Relaxed structures: P63/mmc Zn(0001) on I4/mmm WSi2(110)

3 cells of Zn(0001) on 1 of WSi2(110), with [01-10] along [1-11]; the film is strained by −0.5% and −1.1% in the plane and +2.1% along its normal. The learned potential PET-MAD placed the film on the substrate, for up to three pairs of terminations. DFT then relaxed up to 6 Å on each side of the interface, with the rest of the substrate held and the rest of the film rigid, and the same atoms of each slab alone.

The interface (12 Si, 6 W and 15 Zn atoms), relaxed in r2SCAN+rVV10:
33
Lattice="4.508 0 0 -2.2313 3.917 0 0 0 38.4" pbc="T T F"
Si 3.411 0.643 7.695
Si -1.134 3.282 7.696
W 1.142 1.959 7.854
Si 2.262 1.307 9.979
Si 0.017 2.612 9.977
W 0.001 0.002 10.052
Si 3.393 0.648 12.256
W 1.138 1.959 12.256
Si -1.117 3.269 12.256
W 0.002 0.002 14.516
Si 2.255 1.313 14.515
Si 0.026 2.609 14.515
Si 3.395 0.656 16.788
W 1.144 1.966 16.764
Si -1.108 3.274 16.788
Si 2.265 1.302 19.047
Si 0.013 2.611 19.046
W 2.275 3.911 18.986
Zn 1.466 2.517 21.263
Zn 3.725 1.24 21.378
Zn -0.762 3.848 21.378
Zn 2.24 1.272 23.632
Zn 0.003 2.572 23.631
Zn 2.255 3.873 23.857
Zn 3.74 1.261 26.115
Zn 1.494 2.567 26.115
Zn -0.753 3.872 26.115
Zn 2.239 1.26 28.445
Zn -0.008 2.566 28.445
Zn 2.254 3.871 28.445
Zn 3.74 1.265 30.857
Zn 1.493 2.57 30.857
Zn -0.753 3.876 30.857

The slab of I4/mmm WSi2(110) alone (12 Si and 6 W atoms), relaxed in r2SCAN+rVV10:
18
Lattice="4.508 0 0 -2.2313 3.917 0 0 0 25.6" pbc="T T F"
Si 3.411 0.643 7.111
Si -1.134 3.282 7.112
W 1.142 1.959 7.27
Si 2.262 1.307 9.395
Si 0.017 2.612 9.393
W 0.001 0.002 9.468
Si 3.393 0.648 11.672
W 1.138 1.959 11.672
Si -1.117 3.269 11.672
W 4.507 0 13.93
Si 2.256 1.309 13.938
Si 0.019 2.609 13.938
Si 3.394 0.648 16.221
W 1.137 1.96 16.176
Si -1.121 3.271 16.222
W 4.506 0.001 18.355
Si 2.254 1.309 18.499
Si 0.018 2.611 18.499

The strained slab of P63/mmc Zn(0001) alone (15 Zn atoms), relaxed in r2SCAN+rVV10:
15
Lattice="4.508 0 0 -2.2313 3.917 0 0 0 23.04" pbc="T T F"
Zn 3.747 1.273 6.77
Zn 1.5 2.579 6.77
Zn -0.746 3.885 6.77
Zn 2.256 1.288 9.202
Zn 0.01 2.594 9.2
Zn 2.271 3.9 9.201
Zn 3.753 1.276 11.507
Zn 1.506 2.582 11.507
Zn -0.74 3.888 11.507
Zn 2.252 1.276 13.836
Zn 0.005 2.581 13.836
Zn 2.267 3.887 13.836
Zn 3.753 1.28 16.249
Zn 1.506 2.586 16.249
Zn -0.74 3.892 16.249
